Relaxed surfaces of ZnAlSbTe (R3m)

Miller indices refer to the conventional cell with roughly a = 4.4 Å, c = 21.5 Å. A slab's termination, or an adsorbate's site, needn't be the most stable one. Unless it was free, the lattice is the bulk crystal's, which may come from another functional.

A (01-18) slab (7 Al, 7 Sb, 7 Te and 7 Zn atoms), relaxed in r2SCAN+rVV10 with the first 12 atoms held:
28
Lattice="4.3292 0 0 0 12.2444 0 0 0 27.3199" pbc="T T F"
Te 2.165 4.559 11.479
Zn 0 6.121 11.522
Sb 2.165 10.686 11.484
Al 0 12.205 11.469
Te 0 1.498 13.643
Sb 0 7.624 13.649
Al 2.165 9.144 13.633
Zn 2.165 3.059 13.687
Sb 2.165 4.563 15.813
Al 0 6.083 15.798
Te 2.165 10.681 15.807
Zn 0 12.242 15.851
Sb 2.165 4.425 6.942
Te 2.165 10.506 6.941
Al 0 5.657 7.747
Zn 0 11.765 7.662
Al 2.165 3.038 9.243
Sb 0 1.51 9.32
Zn 2.165 9.3 9.258
Te 0 7.688 9.362
Te 0 7.697 17.921
Sb 0 1.498 17.991
Al 2.165 3.019 17.99
Zn 2.165 9.309 18.138
Zn 0 5.688 19.527
Al 0 11.726 19.69
Te 2.165 4.452 20.253
Sb 2.165 10.466 20.476

A (01-15) slab (6 Al, 6 Sb, 6 Te and 6 Zn atoms), relaxed in r2SCAN+rVV10 with the first 12 atoms held:
24
Lattice="4.3292 0 0 2.1646 9.4346 0 0 0 30.0885" pbc="T T F"
Zn 4.329 8.937 11.397
Te 2.165 7.407 11.713
Al 4.329 2.929 12.758
Sb 2.165 1.454 13.122
Zn 2.165 6.454 14.206
Te 4.329 4.924 14.522
Al 2.165 0.446 15.567
Sb 2.165 8.405 15.931
Zn 4.329 3.971 17.015
Te 2.165 2.441 17.331
Al 2.165 7.397 18.376
Sb 4.329 5.922 18.74
Sb 2.165 6.134 7.201
Al 4.329 7.356 7.958
Te 2.165 0.428 8.792
Zn 4.329 1.816 9.184
Al 2.165 5.501 9.813
Sb 4.329 4.049 10.355
Te 4.329 0.029 20.038
Zn 2.165 1.664 19.953
Al 4.329 4.836 21.207
Sb 2.165 3.326 21.896
Zn 2.165 7.843 22.054
Te 4.329 6.825 23.028

A (01-15) slab (6 Al, 6 Sb, 6 Te and 6 Zn atoms), relaxed in r2SCAN+rVV10 with the first 12 atoms held:
24
Lattice="4.3292 0 0 2.1646 9.4346 0 0 0 30.0885" pbc="T T F"
Zn 4.329 8.937 11.397
Te 2.165 7.407 11.713
Al 4.329 2.929 12.758
Sb 2.165 1.454 13.122
Zn 2.165 6.454 14.206
Te 4.329 4.924 14.522
Al 2.165 0.446 15.567
Sb 2.165 8.405 15.931
Zn 4.329 3.971 17.015
Te 2.165 2.441 17.331
Al 2.165 7.397 18.376
Sb 4.329 5.922 18.74
Sb 2.165 6.131 7.194
Al 4.329 7.367 7.928
Te 2.165 0.428 8.789
Zn 4.329 1.822 9.169
Al 2.165 5.504 9.811
Sb 4.329 4.048 10.351
Te 4.329 0.03 20.039
Zn 2.165 1.644 19.952
Al 4.329 4.841 21.23
Sb 2.165 3.393 21.811
Zn 2.165 7.844 22.062
Te 4.329 6.849 23.041

A (10-11) slab (4 Al, 4 Sb, 4 Te and 4 Zn atoms), relaxed in r2SCAN+rVV10 with the first 6 atoms held:
16
Lattice="4.3292 0 0 -2.1646 7.1783 0 0 0 27.6541" pbc="T T F"
Al 0 3.852 11.296
Sb 2.165 3.218 12.677
Zn 2.165 0.653 13.13
Te 2.165 7.126 14.524
Al 2.165 4.504 14.987
Sb 0 3.871 16.369
Te 2.165 5.97 6.98
Al 2.165 3.773 8.121
Sb 0 2.514 8.975
Zn 2.165 7.042 9.317
Te 0 6.482 10.85
Zn 0 1.309 16.735
Te 2.165 0.455 18.077
Al 0 4.998 18.818
Zn 2.165 2.474 19.576
Sb 2.165 4.794 20.422
